Relaxed point defects in ZnSiAl6In8P16 (P-4)

Each is one defect in a periodic cell, named by the atoms that it adds and removes. Nearby atoms may have rearranged, and its site needn't be the most stable one. Unless it was free, the lattice is the bulk crystal's, which may come from another functional.

One interstitial In atom (Al12In17P32Si2Zn2, charge +1), relaxed in r2SCAN+rVV10:
65
Lattice="-8.0158 -8.0158 0 8.0158 -8.0158 0 0 -8.0158 11.236" pbc="T T T"
In -4.007 -8.022 0.085
In 4.009 -8.021 0.061
P 2.309 -12.104 1.234
P -2.287 -11.94 1.252
P 6.14 -8.169 1.365
P -1.87 -8.126 1.378
P -6.144 -7.904 1.377
P 1.875 -7.859 1.36
P 2.104 -4.09 1.367
P -2.095 -3.924 1.359
In 0.019 -12.02 2.642
In -2.135 -14.18 2.801
Al 2.096 -14.09 2.77
In -6.008 -9.963 2.8
Al -2.109 -9.951 2.77
Al 5.997 -10.009 2.778
In 2.129 -9.859 2.803
In -2.01 -6.064 2.794
Al 2.012 -6.022 2.782
P -0.114 -18.169 4.183
P 3.918 -14.127 4.23
P -3.921 -9.922 4.234
P 0.114 -5.886 4.186
P -4.17 -14.129 4.252
P 0.112 -14.044 4.284
P -0.131 -10.006 4.287
P 4.167 -9.917 4.252
Al -4.014 -16.031 5.638
Al 4.003 -16.032 5.618
In -4.018 -12.02 5.636
In 4.018 -12.03 5.632
Al 0 -4.011 5.595
Al -0.007 -12.026 5.68
In -0.012 -16.169 5.753
In -0.008 -7.88 5.755
P -1.915 -12.123 7.02
P 6.126 -12.119 7.008
P -6.126 -11.931 7.009
P 1.913 -11.926 7.012
P 2.162 -16.168 7.074
P -2.164 -15.934 7.089
P 2.151 -8.111 7.081
P -2.174 -7.88 7.086
Al 2.01 -18.089 8.436
Al -1.968 -14.004 8.432
In 1.946 -14.028 8.435
Al 5.996 -13.968 8.444
In -1.941 -10.018 8.438
Al 1.963 -10.048 8.429
In -1.997 -18.067 8.469
In -6.02 -13.999 8.467
P -0.131 -22.21 9.795
P 0.131 -17.865 9.794
P -0.123 -14.151 9.829
P 0.127 -9.89 9.832
P -4.148 -18.197 9.869
P 3.95 -18.194 9.854
P -3.861 -13.887 9.865
P 4.07 -13.864 9.87
In 0.019 -20.038 10.948
In 0.007 -12.022 11.124
Zn -0.005 -16.023 11.222
Si -3.853 -12.023 11.165
Si 3.868 -12.028 11.187
Zn 0.003 -8.016 11.226

One interstitial In atom (Al12In17P32Si2Zn2, charge +2, atomic moments summing to 0.5 μB), loosely relaxed in r2SCAN+rVV10:
65
Lattice="-8.0158 -8.0158 0 8.0158 -8.0158 0 0 -8.0158 11.236" pbc="T T T"
Zn -0.002 -8.019 0.005
P 2.183 -12.086 1.334
P -2.171 -11.876 1.308
P 6.002 -8.137 1.341
P -6 -7.899 1.321
P 2.181 -4.161 1.308
P -2.174 -3.953 1.332
P -1.848 -8.129 1.424
P 1.843 -7.909 1.428
In 0.01 -16.037 2.83
Al 2.144 -13.974 2.765
In -2.197 -13.935 2.774
In -5.818 -10.113 2.771
Al 5.866 -10.084 2.765
Al -2.028 -9.989 2.792
In 2.025 -9.976 2.816
In -2.025 -6.058 2.812
Al 2.026 -6.049 2.793
P -0.122 -18.239 4.18
P 0.11 -13.833 4.181
P -0.114 -10.125 4.175
P 0.116 -5.908 4.173
P -4.173 -14.122 4.277
P 3.918 -14.125 4.258
P -3.843 -9.932 4.277
P 4.097 -9.928 4.259
Al 4.021 -16.029 5.638
Al -0.016 -11.933 5.647
In 0.005 -8.016 5.622
Al 3.992 -8.025 5.639
Al 0.002 -4.105 5.647
In -4.008 -12.028 5.678
In 4.008 -12.027 5.653
In -0.002 -16.033 5.852
P -1.89 -12.12 7.025
P 6.122 -12.132 7.014
P -6.129 -11.935 7.021
P 1.891 -11.914 7.006
P 2.184 -16.145 7.106
P -2.184 -15.919 7.109
P 2.124 -8.129 7.063
P -2.12 -7.903 7.059
Al 1.974 -18.098 8.45
Al 6.034 -13.997 8.434
Al 1.979 -10.053 8.429
In -1.935 -18.083 8.457
In -6.062 -14.024 8.456
Al -1.974 -13.967 8.457
In 1.942 -13.979 8.455
In -1.951 -10.025 8.451
P -0.132 -22.148 9.839
P -4.1 -18.219 9.849
P 0.134 -17.899 9.845
P -0.127 -14.17 9.847
P 0.134 -9.923 9.836
P 3.915 -18.215 9.859
P -3.908 -13.85 9.864
P 4.104 -13.857 9.855
In 0.017 -20.026 11.137
In -0.008 -12.043 11.137
Zn -0.007 -8.021 11.138
In -3.845 -16.051 11.203
In 3.841 -16.024 11.212
Si -4.006 -12.028 11.216
Si 4.012 -12.026 11.197

P in place of one Zn atom (Al12In16P33Si2Zn, charge +3), relaxed in r2SCAN+rVV10:
64
Lattice="-8.0158 -8.0158 0 8.0158 -8.0158 0 0 -8.0158 11.236" pbc="T T T"
In -3.964 -8.028 0.029
In 3.967 -8.017 0.022
P -2.176 -11.92 1.341
P 6.228 -8.108 1.312
P -6.224 -7.923 1.317
P 2.183 -4.117 1.343
P 2.181 -12.108 1.355
P -1.885 -8.121 1.399
P 1.891 -7.915 1.394
P -2.176 -3.93 1.358
In -1.989 -13.996 2.819
Al 1.985 -14.003 2.781
In -6.019 -10.051 2.819
Al -2.049 -9.985 2.781
In 2.035 -9.97 2.822
Al 6.036 -10.049 2.778
In -2.03 -6.065 2.825
Al 2.051 -6.053 2.781
P -0.112 -18.156 4.203
P -4.092 -14.142 4.205
P 3.86 -14.147 4.205
P 0.12 -13.915 4.203
P -0.123 -10.135 4.16
P -3.917 -9.912 4.209
P 4.164 -9.909 4.199
P 0.129 -5.908 4.163
Al -3.972 -16.035 5.615
Al 3.972 -16.036 5.618
In -4.005 -12.029 5.624
Al 0 -11.994 5.595
In 4.01 -12.025 5.629
In 0.002 -8.022 5.601
Al -0.002 -4.048 5.595
In 0 -16.035 5.656
P 6.143 -12.17 7.032
P -1.879 -12.101 7.021
P -6.134 -11.953 7.016
P 1.876 -11.88 7.028
P 2.14 -8.123 7.027
P -2.136 -7.911 7.025
P 2.128 -16.151 7.072
P -2.126 -15.916 7.073
In -1.949 -18.066 8.426
Al 1.96 -18.09 8.433
Al 5.976 -14.054 8.44
In -5.978 -14.041 8.428
Al -1.967 -13.978 8.437
In 1.948 -13.998 8.424
In -2.039 -10.007 8.425
Al 2.03 -9.997 8.437
P 0.115 -17.936 9.835
P -0.114 -14.124 9.833
P -0.102 -22.259 9.909
P -4.094 -18.202 9.872
P 3.889 -18.208 9.882
P -3.891 -13.865 9.89
P 4.089 -13.866 9.875
P 0.098 -9.812 9.908
In 0.011 -20.008 11.218
Zn -0.001 -16.028 11.219
In -0.005 -12.058 11.223
Si -4.008 -12.026 11.232
Si 4.008 -12.025 11.219
P -0.002 -8.021 11.232

P in place of one In atom (Al12In15P33Si2Zn2, charge +2), relaxed in r2SCAN+rVV10:
64
Lattice="-8.0158 -8.0158 0 8.0158 -8.0158 0 0 -8.0158 11.236" pbc="T T T"
Si -4.011 -12.024 0.018
In 4.008 -8.054 0.105
In -4.011 -7.989 0.103
P 2.167 -12.11 1.312
P -2.165 -3.923 1.312
P -2.177 -11.931 1.375
P 6.123 -8.187 1.429
P -1.888 -8.095 1.416
P -6.129 -7.853 1.424
P 1.881 -7.932 1.41
P 2.176 -4.103 1.375
In -2.028 -14.092 2.788
Al 2.022 -13.977 2.793
Al 5.979 -10.076 2.799
In -5.994 -9.959 2.79
Al -2.065 -9.976 2.786
In 1.985 -10.023 2.793
Al 2.056 -6.057 2.788
In -1.991 -6.005 2.797
P -0.122 -18.146 4.171
P -4.106 -14.195 4.236
P 0.116 -13.923 4.17
P -0.134 -10.126 4.176
P -3.914 -9.859 4.237
P 0.13 -5.912 4.179
P 3.913 -13.894 4.357
P 4.087 -10.157 4.361
Al 0.038 -12.026 5.535
Al -0.045 -4.011 5.536
In -0.003 -16.034 5.624
In -4.007 -12.027 5.615
P 4.009 -12.027 5.616
In -0.003 -8.019 5.631
Al 4.004 -15.988 5.678
Al 4 -8.064 5.681
P 5.879 -12.109 6.865
P 2.139 -11.944 6.855
P -1.835 -12.114 6.991
P -6.178 -11.935 6.986
P 2.118 -16.149 7.056
P -2.124 -15.912 7.053
P 2.12 -8.125 7.067
P -2.127 -7.907 7.062
Al 1.964 -18.092 8.427
In -2.007 -18.025 8.448
Al -1.969 -13.974 8.43
Al 5.95 -14.003 8.422
Al 2.06 -10.05 8.418
In -6.074 -14.002 8.46
In 2.009 -14.037 8.451
In -1.942 -10.042 8.457
P -0.18 -22.141 9.802
P 0.096 -17.929 9.813
P -0.095 -14.132 9.811
P 0.181 -9.915 9.797
P -4.1 -18.192 9.912
P 3.908 -18.2 9.853
P -3.908 -13.869 9.858
P 4.1 -13.878 9.921
In -0.032 -20.039 11.148
In 0.033 -12.019 11.143
Zn -0.005 -16.029 11.222
Si -4.009 -12.025 11.197
Zn -0.006 -8.014 11.225

P in place of one In atom (Al12In15P33Si2Zn2, charge +1, atomic moments summing to 0.5 μB), loosely relaxed in r2SCAN+rVV10:
64
Lattice="-8.0158 -8.0158 0 8.0158 -8.0158 0 0 -8.0158 11.236" pbc="T T T"
Si -4.008 -12.026 0.012
In -4.009 -7.997 0.109
In 4.005 -8.046 0.111
P 2.175 -12.112 1.348
P -2.17 -3.918 1.347
P -2.171 -11.932 1.369
P 6.14 -8.168 1.407
P -1.877 -8.105 1.407
P -6.144 -7.867 1.405
P 1.868 -7.929 1.401
P 2.174 -4.102 1.364
In -2.017 -14.088 2.792
Al 2.056 -14.021 2.809
In -5.996 -9.962 2.788
Al -2.049 -9.982 2.786
In 2.036 -9.994 2.826
Al 5.964 -10.024 2.809
Al 2.047 -6.052 2.779
In -2.02 -6.035 2.819
P -0.122 -18.143 4.172
P -4.109 -14.157 4.221
P 0.129 -13.924 4.174
P -0.116 -10.129 4.179
P -3.909 -9.894 4.225
P 0.125 -5.911 4.178
P 3.918 -14.047 4.35
P 4.125 -10.005 4.352
Al 7.95 -12.028 5.546
In 0.002 -16.034 5.635
In -4.018 -12.027 5.602
Al 0.051 -12.027 5.556
P 3.985 -12.031 5.571
In 0.002 -8.02 5.639
Al -4.005 -16.026 5.657
Al 4.008 -16.041 5.659
P 5.871 -12.117 6.86
P 2.111 -11.939 6.893
P -1.848 -12.12 6.986
P -6.183 -11.932 6.983
P 2.128 -16.157 7.066
P -2.126 -15.904 7.062
P 2.134 -8.118 7.067
P -2.131 -7.915 7.065
Al 1.959 -18.097 8.432
In -2.016 -18.047 8.424
Al -1.973 -13.97 8.436
In 2.001 -14.022 8.444
Al 5.951 -13.989 8.405
Al 2.046 -10.059 8.413
In -6.073 -13.998 8.457
In -1.949 -10.049 8.455
P -0.18 -22.134 9.795
P 0.087 -17.935 9.807
P -0.1 -14.13 9.815
P 0.17 -9.913 9.798
P -4.104 -18.193 9.908
P 3.904 -18.204 9.866
P -3.91 -13.864 9.872
P 4.101 -13.879 9.914
In -0.013 -20.04 11.158
Zn -0.009 -16.032 11.207
Si -4.008 -12.024 11.221
In 0.015 -12.016 11.151
Zn -0.007 -8.009 11.2

Zn in place of one P atom (Al12In16P31Si2Zn3, charge +1), loosely relaxed in r2SCAN+rVV10:
64
Lattice="-8.0158 -8.0158 0 8.0158 -8.0158 0 0 -8.0158 11.236" pbc="T T T"
Si -3.993 -4.053 0.025
In 3.994 -8.026 0.052
In -4.192 -8.284 0.394
P 2.224 -4.132 1.321
P 2.186 -12.058 1.371
P -2.154 -11.928 1.354
P -1.853 -8.162 1.386
P 6.194 -8.105 1.426
P 1.89 -7.889 1.386
P -2.141 -3.933 1.364
Zn 0.598 -15.495 1.75
In -5.717 -9.803 2.472
Al -1.97 -9.984 2.817
Al 6.066 -10.025 2.789
In 2.07 -9.93 2.833
In -2.001 -6.093 2.783
Al 2.059 -6.033 2.779
In -2.044 -13.991 2.861
Al 1.961 -13.86 2.906
P 0.092 -18.06 4.013
P -4.128 -14.153 4.247
P 3.891 -14.169 4.189
P -0.066 -10.13 4.223
P -3.852 -9.922 4.219
P 4.195 -9.913 4.211
P 0.139 -5.884 4.158
P 0.063 -13.84 4.311
Al -7.923 -11.959 5.496
Al -3.968 -16.055 5.641
In 0.038 -16.043 5.643
In -4.002 -12.023 5.609
In 4.032 -12.037 5.58
Al -3.995 -8.038 5.622
In 0.033 -7.987 5.633
Al -0.031 -11.971 5.711
P 6.181 -12.065 6.906
P -6.094 -11.939 7
P 1.94 -11.943 6.994
P -2.108 -7.901 7.045
P 2.167 -16.163 7.073
P -2.101 -15.939 7.069
P -1.946 -12.177 7.073
P 2.165 -8.139 7.059
Al 6.065 -13.939 8.344
Al 2.008 -18.1 8.439
In -5.976 -14.025 8.45
In 1.973 -14.022 8.445
In -1.98 -10.059 8.42
Al 2.055 -10.082 8.408
In -1.93 -18.068 8.453
Al -2.02 -14.059 8.527
P -0.103 -22.099 9.774
P 0.158 -17.942 9.831
P -0.103 -14.183 9.839
P 4.162 -13.905 9.83
P 0.166 -10.02 9.778
P -4.069 -18.249 9.869
P 3.934 -18.239 9.899
P -3.954 -14.019 10.054
Zn 7.575 -16.107 10.752
In 0.013 -20.025 11.191
Zn 0.015 -16.063 11.214
In 0.024 -12.094 11.187
Si 4.037 -12.08 11.189

Zn in place of one P atom (Al12In16P31Si2Zn3, charge +3), relaxed in r2SCAN+rVV10:
64
Lattice="-8.0158 -8.0158 0 8.0158 -8.0158 0 0 -8.0158 11.236" pbc="T T T"
In 3.972 -8.022 0.089
In -4.073 -8.058 0.169
Zn 1.702 -14.609 0.399
P 2.173 -12.111 1.317
P 2.156 -4.137 1.306
P -2.191 -11.919 1.369
P -1.923 -8.121 1.413
P 6.107 -8.118 1.431
P 1.84 -7.9 1.382
P -2.161 -3.921 1.35
In -2.033 -14.043 2.8
Al -2.026 -9.985 2.785
Al 5.963 -10.016 2.765
Al 2.043 -6.059 2.797
In -1.975 -6.042 2.8
Al 2.116 -13.851 2.948
In 2.018 -9.911 2.861
In -5.961 -10.253 2.966
P -0.135 -18.118 4.169
P -4.11 -14.132 4.218
P 0.124 -13.949 4.155
P -0.124 -10.141 4.188
P -3.863 -9.884 4.242
P 4.139 -9.944 4.231
P 0.138 -5.893 4.188
P 3.973 -14.133 4.259
In -3.993 -12.041 5.622
Al 0.029 -12.036 5.584
In 0.007 -8.013 5.63
Al 4.025 -8.022 5.605
Al 0.011 -4.004 5.593
In 0.025 -16.031 5.671
Al 4.014 -16.02 5.678
In 4.051 -12.015 5.678
P -2.13 -15.93 7.045
P -1.882 -12.169 6.986
P -6.107 -11.887 6.983
P 1.913 -11.939 6.998
P 2.149 -8.134 7.033
P 2.147 -16.136 7.084
P 6.168 -12.112 7.054
P -2.103 -7.908 7.082
In -5.982 -13.991 8.338
Al 1.995 -18.069 8.446
Al -1.962 -14.024 8.43
In -1.963 -10.078 8.409
Al 2.009 -10.059 8.397
In -1.963 -18.022 8.472
In 1.969 -14.003 8.461
Al 6.042 -14.005 8.462
P 0.135 -17.869 9.828
P -0.119 -14.16 9.833
P 0.149 -9.964 9.785
P -0.004 -22.122 9.884
P -4.128 -18.18 9.9
P 3.929 -18.191 9.87
P -3.915 -13.879 9.899
P 4.129 -13.871 9.89
Zn 7.626 -16.158 10.996
In -0.034 -12.054 11.136
In -0.076 -19.922 11.164
Zn -0.053 -16.016 11.233
Si -3.971 -12.008 11.209
Si 4.016 -12.023 11.219

Zn in place of one P atom (Al12In16P31Si2Zn3, charge -1, atomic moments summing to 0.9 μB), loosely relaxed in r2SCAN+rVV10:
64
Lattice="-8.0158 -8.0158 0 8.0158 -8.0158 0 0 -8.0158 11.236" pbc="T T T"
Si 3.98 -12.056 0.013
Si -4.036 -11.988 0.013
Zn 0.013 -0.01 -0.001
In -4.008 -8.022 0.105
In 4.012 -8.038 0.101
P -2.169 -11.931 1.335
P -2.172 -3.924 1.337
P 2.171 -12.129 1.373
P -1.865 -8.136 1.392
P 6.15 -8.139 1.397
P -6.142 -7.902 1.409
P 1.88 -7.9 1.398
P 2.161 -4.078 1.353
In -2.015 -14.075 2.795
Al 2.022 -14.05 2.787
In -6.019 -9.979 2.807
Al -2.023 -10.012 2.766
In 2.037 -9.975 2.805
Al 5.971 -10.004 2.781
In -1.994 -6.051 2.791
Al 2.065 -6.02 2.763
P -0.1 -10.168 4.134
P 0.163 -5.86 4.12
P -0.134 -18.15 4.195
P -4.106 -14.133 4.224
P 3.899 -14.112 4.185
P 0.117 -13.924 4.194
P -3.899 -9.959 4.186
P 4.129 -9.93 4.237
Al -4.028 -8.034 5.515
In -3.978 -12.033 5.639
Al -0.007 -12.019 5.59
In 4.023 -12.044 5.637
In -0.138 -7.997 5.577
Al 3.993 -8.021 5.628
Al 0.007 -4.025 5.586
In -0.005 -16.036 5.659
P 2.167 -16.155 7.043
P -1.876 -12.097 7.032
P 6.137 -12.138 7.023
P -6.112 -11.933 6.995
P 1.898 -11.93 6.995
P 2.1 -8.14 7.008
P -2.151 -15.901 7.062
Zn -2.171 -7.839 7.101
Al 2.003 -18.087 8.433
In -1.958 -18.041 8.444
In -6.071 -14.041 8.419
Al -1.985 -13.972 8.446
In 1.984 -14.016 8.438
Al 1.966 -10.045 8.415
In -2.006 -9.958 8.501
Al 6.014 -13.927 8.578
P 0.137 -17.902 9.818
P -0.115 -14.161 9.823
P 0.138 -9.905 9.844
P -0.097 -22.151 9.878
P -4.113 -18.183 9.868
P 3.882 -18.24 9.929
P -3.922 -13.885 9.88
P 4.08 -13.839 9.944
In -0.002 -12.031 11.128
In 0.025 -20.013 11.156
Zn 0.008 -16.03 11.23

Zn in place of one P atom (Al12In16P31Si2Zn3, charge -3), loosely relaxed in r2SCAN+rVV10:
64
Lattice="-8.0158 -8.0158 0 8.0158 -8.0158 0 0 -8.0158 11.236" pbc="T T T"
Si -4.049 -11.995 0.042
Si 3.972 -12.032 0.02
Zn 0.027 -8.011 0
In 4.046 -8.03 0.012
In -3.991 -8.019 0.107
P -2.167 -11.925 1.346
P -2.172 -3.929 1.342
P 2.164 -12.104 1.394
P -1.849 -8.135 1.403
P 6.155 -8.138 1.375
P -6.146 -7.894 1.369
P 1.923 -7.895 1.379
P 2.141 -4.092 1.38
In -2.022 -14.08 2.788
Al 2.011 -14.045 2.759
In -6.044 -9.967 2.782
Al -2.026 -10.013 2.79
Al 5.959 -9.998 2.769
In 2 -9.947 2.834
In -1.991 -6.052 2.826
Al 2.037 -6.033 2.788
P -3.94 -9.96 4.149
P -0.147 -18.13 4.18
P -4.113 -14.144 4.228
P 3.868 -14.123 4.155
P 0.116 -13.952 4.18
P -0.124 -10.131 4.188
P 4.119 -9.929 4.236
P 0.151 -5.913 4.183
Al -3.987 -8.039 5.519
In 4.062 -12.072 5.629
In -3.95 -12.019 5.627
Al 0.021 -12.041 5.558
Al 3.961 -8.03 5.642
Al 0.027 -4.008 5.558
In -0.051 -16.041 5.716
In -0.341 -8.004 5.865
P 2.147 -16.154 7.002
P -1.834 -12.182 6.995
P 6.182 -12.058 7.01
P -6.09 -11.928 6.986
P 1.927 -11.937 6.986
P 2.101 -8.145 7.037
P -2.22 -15.911 7.089
Zn -2.475 -7.806 7.249
In -1.915 -9.963 8.323
Al 2.042 -18.067 8.419
In -6.056 -14.039 8.428
Al -1.979 -13.992 8.447
In 2.039 -14.037 8.425
Al 1.998 -10.055 8.429
In -1.939 -18.026 8.459
Al 6.062 -13.927 8.473
P 0.168 -17.894 9.818
P -0.091 -14.17 9.806
P 0.151 -9.946 9.83
P -0.089 -22.115 9.874
P 3.957 -18.258 9.878
P -4.096 -18.191 9.892
P -3.91 -13.871 9.897
P 4.141 -13.796 9.92
In 0.001 -12.045 11.125
In 0.035 -20.005 11.161
Zn 0.006 -8.035 11.176

Zn in place of one P atom (Al12In16P31Si2Zn3, charge +2, atomic moments summing to 0.5 μB), relaxed in r2SCAN+rVV10:
64
Lattice="-8.0158 -8.0158 0 8.0158 -8.0158 0 0 -8.0158 11.236" pbc="T T T"
In 3.979 -8.017 0.008
Si -3.992 -4.058 0.002
In -4.096 -8.203 0.258
P 2.172 -12.145 1.339
P -2.155 -11.906 1.327
P 2.211 -4.119 1.304
P -2.149 -3.933 1.345
P -1.85 -8.138 1.398
P 6.172 -8.098 1.445
P 1.902 -7.897 1.383
Zn 0.434 -15.909 2.335
In -5.681 -9.846 2.501
In -2.096 -13.962 2.824
Al -1.968 -9.983 2.796
In 2.063 -9.98 2.797
Al 6.011 -10.039 2.778
In -1.996 -6.067 2.79
Al 2.056 -6.03 2.782
Al 2.017 -13.945 2.884
P 0.049 -18.053 4.006
P 3.912 -14.154 4.211
P 0.065 -13.898 4.227
P -0.064 -10.138 4.19
P -3.833 -9.902 4.216
P 4.164 -9.922 4.206
P 0.139 -5.877 4.159
P -4.136 -14.13 4.251
Al -7.93 -11.971 5.516
Al -3.984 -16.05 5.619
In -4.001 -12.008 5.617
In 4.028 -12.021 5.602
Al -3.983 -8.024 5.63
In 0.031 -7.997 5.616
In 0.025 -16.05 5.688
Al -0.004 -11.982 5.656
P 6.181 -12.065 6.921
P -1.912 -12.162 7.034
P -6.095 -11.918 6.997
P 1.927 -11.939 6.992
P 2.158 -8.133 7.041
P -2.098 -7.905 7.044
P 2.173 -16.155 7.068
P -2.123 -15.934 7.057
Al 6.082 -13.95 8.349
In -1.92 -18.052 8.45
Al 2.006 -18.085 8.441
In -5.994 -14.019 8.423
In 1.975 -14.014 8.44
Al 2.024 -10.063 8.401
In -1.938 -10.049 8.427
Al -1.996 -14.038 8.485
P -0.092 -22.101 9.779
P -4.083 -18.239 9.847
P 0.159 -17.909 9.838
P -0.102 -14.161 9.828
P 4.165 -13.884 9.819
P 0.175 -9.954 9.82
P 3.945 -18.238 9.881
P -3.94 -13.988 9.985
Zn 7.695 -16.039 10.914
In 0.005 -20.015 11.151
Zn 0.015 -16.029 11.213
In 0.011 -12.064 11.157
Si 4.036 -12.061 11.18

Zn in place of one P atom (Al12In16P31Si2Zn3, charge -2, atomic moments summing to 0.5 μB), loosely relaxed in r2SCAN+rVV10:
64
Lattice="-8.0158 -8.0158 0 8.0158 -8.0158 0 0 -8.0158 11.236" pbc="T T T"
Si -4.048 -11.992 0.047
In -3.999 -8.014 0.104
In 4.025 -8.049 0.057
P 2.156 -12.104 1.344
P -2.17 -11.93 1.345
P -2.173 -3.927 1.333
P -1.859 -8.134 1.397
P 6.151 -8.135 1.386
P -6.142 -7.894 1.391
P 1.901 -7.892 1.39
P 2.158 -4.083 1.403
Al 2 -14.025 2.745
In -2.027 -14.078 2.799
In -6.023 -9.96 2.816
Al -2.037 -10.009 2.779
In 2.019 -9.965 2.802
Al 5.965 -10.003 2.767
In -1.984 -6.05 2.811
Al 2.047 -6.037 2.806
P 3.865 -14.056 4.126
P -0.109 -10.198 4.131
P -0.147 -18.166 4.185
P -4.106 -14.116 4.248
P 0.115 -13.955 4.182
P -3.913 -9.906 4.194
P 4.121 -9.912 4.226
P 0.147 -5.944 4.192
Al 4.001 -15.94 5.502
Al 0.002 -12.053 5.573
In -3.96 -11.987 5.643
In 4.035 -12.032 5.626
Al 3.979 -8.016 5.637
Al 0.011 -4.045 5.574
In -0.028 -16.062 5.678
In -0.25 -8.12 5.739
P 2.154 -16.145 7.01
P -1.851 -12.118 7.028
P 6.147 -12.115 7.015
P -6.106 -11.928 6.989
P 1.909 -11.931 6.992
P 2.108 -8.156 7.026
P -2.178 -15.91 7.072
Zn -2.362 -7.839 7.16
Al 2.045 -18.069 8.417
In -1.932 -18.043 8.447
In -6.079 -14.044 8.411
Al -1.989 -13.98 8.439
In 1.988 -14.029 8.426
Al 2.013 -10.056 8.435
In -1.822 -9.923 8.438
Al 5.955 -13.936 8.532
P -0.133 -22.146 9.84
P 0.171 -17.896 9.809
P -0.116 -14.169 9.818
P -4.08 -18.193 9.89
P 3.969 -18.24 9.869
P -3.926 -13.879 9.875
P 0.219 -9.94 9.9
P 4.067 -13.818 9.955
In 0.013 -20.017 11.13
Si 3.981 -20.054 11.228
Zn 0.016 -16.035 11.234
In 0.015 -12.061 11.154
Zn 0.01 -8.013 11.214

Zn in place of one In atom (Al12In15P32Si2Zn3, charge -1), relaxed in r2SCAN+rVV10:
64
Lattice="-8.0158 -8.0158 0 8.0158 -8.0158 0 0 -8.0158 11.236" pbc="T T T"
In -4.007 -8.029 0.102
In 4.003 -8.015 0.103
P 2.174 -4.101 1.349
P 2.173 -12.117 1.354
P -2.171 -11.934 1.351
P -1.874 -8.115 1.407
P 6.139 -8.148 1.403
P -6.143 -7.885 1.401
P 1.868 -7.917 1.402
P -2.172 -3.918 1.353
In -2.018 -14.079 2.801
Al 2.082 -14.049 2.818
In -5.998 -9.968 2.8
Al -2.044 -9.991 2.781
In 2.074 -9.98 2.843
Al 5.929 -10.002 2.816
In -2.074 -6.05 2.844
Al 2.037 -6.044 2.78
P -0.126 -18.156 4.174
P -4.12 -14.147 4.228
P 0.126 -13.912 4.177
P -0.117 -10.143 4.17
P -3.9 -9.903 4.23
P 0.117 -5.896 4.173
P 3.891 -14.015 4.315
P 4.125 -10.033 4.314
In -0.002 -16.035 5.632
Al 3.999 -15.984 5.609
In -4.009 -12.026 5.621
Al 0.049 -12.022 5.608
Zn 4.003 -12.023 5.616
Al 7.958 -12.031 5.606
Al 4.008 -8.066 5.608
In -0.003 -8.02 5.625
P 5.995 -12.134 6.908
P 2.013 -11.916 6.91
P -1.877 -12.126 6.996
P -6.141 -11.926 6.991
P 2.136 -16.14 7.063
P -2.14 -15.925 7.061
P 2.134 -8.129 7.058
P -2.139 -7.901 7.057
In -1.967 -18.111 8.398
Al 1.97 -18.078 8.433
In -6.066 -14.008 8.448
Al -1.98 -13.989 8.436
In 1.964 -13.955 8.401
Al 6.019 -13.947 8.398
Al 1.986 -10.1 8.396
In -1.954 -10.038 8.446
P -0.149 -22.16 9.823
P 0.107 -17.916 9.821
P -0.111 -14.146 9.821
P 0.144 -9.901 9.823
P -4.107 -18.197 9.871
P 3.906 -18.198 9.875
P -3.91 -13.872 9.882
P 4.102 -13.872 9.879
In 0.007 -20.038 11.146
In -0.005 -12.024 11.145
Zn -0.005 -16.029 11.223
Si -4.011 -12.025 11.232
Si 4.007 -12.024 11.219
Zn -0.004 -8.014 11.224

Al in place of one P atom (Al13In16P31Si2Zn2, charge -1, atomic moments summing to 0.4 μB), relaxed in r2SCAN+rVV10:
64
Lattice="-8.0158 -8.0158 0 8.0158 -8.0158 0 0 -8.0158 11.236" pbc="T T T"
Si -4.035 -11.994 0.032
Si 3.986 -12.043 0
In 4.016 -8.051 0.088
In -4.003 -8.02 0.107
P 2.162 -12.104 1.348
P -2.175 -3.931 1.342
P -2.169 -11.928 1.354
P -1.863 -8.136 1.396
P 6.149 -8.139 1.391
P -6.143 -7.9 1.396
P 1.886 -7.901 1.39
P 2.165 -4.089 1.375
Al 1.995 -14.027 2.746
In -2.027 -14.077 2.794
In -6.022 -9.975 2.803
Al -2.037 -9.996 2.79
In 2.028 -9.97 2.803
Al 5.967 -10.009 2.77
In -2 -6.063 2.812
Al 2.061 -6.033 2.777
P 3.852 -14.075 4.136
P -0.1 -10.166 4.147
P 0.162 -5.903 4.15
P -0.143 -18.163 4.183
P -4.108 -14.123 4.235
P 0.108 -13.929 4.18
P -3.922 -9.92 4.196
P 4.127 -9.919 4.227
Al 3.893 -15.974 5.507
Al -4.005 -16.033 5.623
In -0.045 -16.045 5.644
In -3.981 -12.005 5.631
Al -0.001 -12.03 5.582
In 4.007 -12.038 5.615
Al 0.015 -4.037 5.575
In -0.028 -8.043 5.658
P 2.086 -16.151 7.03
P -1.872 -12.113 7.022
P 6.13 -12.136 6.997
P -6.112 -11.935 6.995
P 1.899 -11.927 6.998
P 2.173 -8.148 7.049
Al -2.207 -7.868 7.04
P -2.157 -15.909 7.066
Al 2.004 -18.082 8.423
In -1.949 -18.047 8.441
In -6.058 -14.034 8.426
Al -1.985 -13.98 8.443
In 1.966 -14.02 8.429
Al 1.998 -10.06 8.437
In -1.901 -9.998 8.507
Al 6.006 -13.867 8.603
P 0.142 -17.902 9.816
P -0.122 -14.163 9.826
P -0.098 -22.149 9.873
P -4.091 -18.195 9.883
P 3.92 -18.237 9.891
P -3.915 -13.88 9.883
P 4.066 -13.837 9.948
P 0.188 -9.932 9.886
In 0.011 -20.004 11.157
Zn 0.006 -16.032 11.232
In 0.007 -12.055 11.158
Zn 0.007 -8.028 11.231
